Relaxed point defects in FeAl2 (I4/mmm)

Each is one defect in a periodic cell, named by the atoms that it adds and removes. Nearby atoms may have rearranged, and its site needn't be the most stable one. Unless it was free, the lattice is the bulk crystal's, which may come from another functional.

One Al vacancy (Al39Fe20, net moment 3.9 μB), relaxed in r2SCAN:
59
Lattice="-3.0001 -3.0001 8.4443 -3.0055 -8.9951 0 7.4897 -4.4896 4.2221" pbc="T T T"
Al -1.572 -7.562 1.191
Al -1.518 -4.488 1.324
Al 1.459 -1.404 1.291
Fe -2.98 -8.953 2.906
Al 2.994 -8.962 2.942
Al -0.026 -6.023 2.915
Al 3.011 -6.011 2.909
Al -0.009 -2.952 2.919
Al 3.001 -2.962 2.919
Al -0.064 -8.936 2.978
Fe -1.518 -10.468 4.221
Fe 1.489 -10.464 4.25
Fe 4.496 -10.46 4.171
Fe -4.474 -10.425 4.226
Fe 1.514 -7.492 4.226
Fe 4.519 -7.469 4.239
Fe -1.501 -4.468 4.198
Fe 1.481 -4.514 4.185
Fe 4.499 -4.475 4.184
Al -2.894 -8.857 5.389
Al -0.03 -11.997 5.507
Al 3.044 -12.011 5.501
Al 3.025 -8.983 5.541
Al -0.033 -8.93 5.511
Al -0.06 -6.05 5.458
Al -2.959 -6.018 5.475
Al 3.003 -5.973 5.499
Al 6.045 -5.896 5.504
Al 0.012 -2.998 5.503
Al 1.484 -13.465 7.137
Al 1.474 -10.47 7.116
Al -4.455 -10.414 7.057
Al -1.525 -10.436 7.117
Al 1.482 -7.473 7.147
Al 4.505 -7.441 7.149
Al -1.49 -4.526 7.116
Al 1.471 -4.522 7.12
Al 4.532 -10.536 7.165
Al -1.519 -7.486 7.247
Fe -3.01 -11.977 8.354
Fe -0.035 -11.974 8.397
Fe 2.991 -11.981 8.41
Fe 3.006 -8.986 8.422
Fe 2.985 -5.967 8.446
Fe -3.019 -8.996 8.515
Fe -0.01 -8.988 8.476
Fe -3.003 -5.978 8.484
Fe -0.019 -5.974 8.503
Al -1.535 -13.424 9.728
Al 1.468 -13.431 9.723
Al -1.522 -10.522 9.738
Al 1.495 -10.499 9.705
Al 1.501 -7.492 9.745
Al -1.512 -7.487 9.805
Al 4.497 -7.465 9.751
Al -0.036 -14.937 11.337
Al 2.997 -9.016 11.336
Al 3.031 -11.976 11.365
Fe 4.493 -7.47 12.506
